Relaxed crystal structures

Ni6SnSb (P-6m2), relaxed in r2SCAN:
{"group": "P-6m2", "cell": {"a": 5.233, "c": 4.228}, "sites": [["Sn", "1c", "1/3", "2/3", 0], ["Sb", "1f", "2/3", "1/3", 0.5], ["Ni", "3j", 0.8381, 0.1619, 0], ["Ni", "3k", 0.1604, 0.8396, 0.5]]}

Ni6SnSb (Pmmn), relaxed in r2SCAN:
{"group": "Pmmn", "origin": 2, "cell": {"a": 5.236, "b": 4.227, "c": 9.064}, "sites": [["Sb", "2a", 0.25, 0.25, 0.0854], ["Sn", "2b", 0.25, 0.75, 0.4183], ["Ni", "2b", 0.25, 0.75, 0.9138], ["Ni", "2a", 0.25, 0.25, 0.5913], ["Ni", "4f", 0.4925, 0.25, 0.8322], ["Ni", "4f", 0.5097, 0.25, 0.3287]]}

NiGe (Pm-3m), relaxed in r2SCAN:
{"group": "Pm-3m", "cell": {"a": 2.936}, "sites": [["Ni", "1a", 0, 0, 0], ["Ge", "1b", 0.5, 0.5, 0.5]]}

Ni6SnSb (P4/mmm), relaxed in r2SCAN:
{"group": "P4/mmm", "cell": {"a": 3.688, "c": 7.379}, "sites": [["Ni", "1a", 0, 0, 0], ["Ni", "1b", 0, 0, 0.5], ["Ni", "4i", 0, 0.5, 0.2517], ["Sn", "1c", 0.5, 0.5, 0], ["Sb", "1d", 0.5, 0.5, 0.5]]}
